Relaxed crystal structures

CaTi2N2Cl4 (C2/m), relaxed in r2SCAN+rVV10:
{"group": "C2/m", "cell": {"a": 12.329, "b": 3.695, "c": 8.439, "beta": 97.07}, "sites": [["Ca", "2a", 0, 0, 0], ["Ti", "4i", 0.7611, 0, 0.3783], ["N", "4i", 0.7869, 0, 0.6001], ["Cl", "4i", 0.9341, 0, 0.2996], ["Cl", "4i", 0.651, 0, 0.0944]]}

TiNBr (Pca21), relaxed in r2SCAN+rVV10:
{"group": "Pca2_1", "cell": {"a": 5.911, "b": 8.674, "c": 5.353}, "sites": [["Ti", "4a", 0.4091, 0.0874, 0.2815], ["N", "4a", 0.3689, 0.0393, 0.6248], ["Br", "4a", 0.5061, 0.3452, 0.202]]}
